In2Br4ICl (Cm)

This crystal was built from ScBr2I (C2/m; itself a constructed crystal) by replacing 50% of the I by Cl in an ordered pattern, then replacing Sc by In.

How was it computed?
VASP relaxed the cell in HSE06+D3, with PBE PAW potentials (Cl, Br, In_d, I_GW), a 450 eV cutoff, Gaussian smearing of 0.02 eV, 25% exact exchange screened at 0.2 1/Å, and energies, forces and stresses corrected to twice the k-points along each axis by r2SCAN's change. A copy was also relaxed with r2SCAN+D3(BJ) (our DFT code).

Computing times, on virtual CPUs of a shared AMD EPYC server
Method | k-points | One run
HSE06+D3 (VASP) | 2×2×2 | not given
r2SCAN+D3(BJ) (our DFT code) | 5×5×4 | 82 s on 1 CPU
r2SCAN+rVV10 (our DFT code) | 5×5×4 | 62 s on 1 CPU
DD-r2SCANH (our DFT code) | 3×3×2 | 98 s on 1 CPU
One run is the wall time to compute the 8-atom cell from scratch, at fixed geometry with those k-points, plus any analysis of its bands, orbitals and charges, which differs between methods. One run of DD-r2SCANH (our DFT code) leaves out the run for its permittivity. Semilocal runs correct the energies, forces and stresses of HSE06+D3 (VASP) for a coarse k-mesh, and a single run's time leaves them out.

Spin-orbit coupling is left out of the properties listed below, though the crystal holds I. The formation energy's elemental references include the Br2 molecule and the I2 molecule. HSE06+D3 (VASP): In tests on layered crystals, this functional mostly had a layer's own lattice within 1%, but put the layers 2 to 3% too far apart. The HSE06+D3 k-mesh is coarse, which can put its gap about 0.1 eV off.

What does the calculation predict?
Method | Band gap (eV) | Formation energy (eV/atom) | Volume per atom (Å³)
HSE06+D3 | 3.48 | n/a | 33.26
r2SCAN+D3(BJ) | 2.80 | −1.205 | 32.11

In HSE06+D3 the gap is nearly direct; the valence edge is mainly I p and Br p; the conduction edge is mainly In s and Br p. The hybrid DD-r2SCANH in our DFT code disagrees on the band gap, giving 4.61 eV. rVV10 in our DFT code disagrees on the band gap, giving 1.81 eV.

What is known of its stability?
At 0 K, HSE06+D3 finds no imaginary vibration at the zone centre.

Where are the atoms?
data_In2Br4ICl
_symmetry_space_group_name_H-M 'Cm'
_symmetry_Int_Tables_number 8
_cell_length_a 6.832
_cell_length_b 11.843
_cell_length_c 6.977
_cell_angle_alpha 90
_cell_angle_beta 109.52
_cell_angle_gamma 90
loop_
_atom_site_label
_atom_site_fract_x
_atom_site_fract_y
_atom_site_fract_z
In1 0.4956 0.3335 0.9972
Br1 0.2334 0.1833 0.7574
Br2 0.2454 0.3293 0.2238
Cl1 0.7999 0 0.7805
I1 0.2514 0 0.2627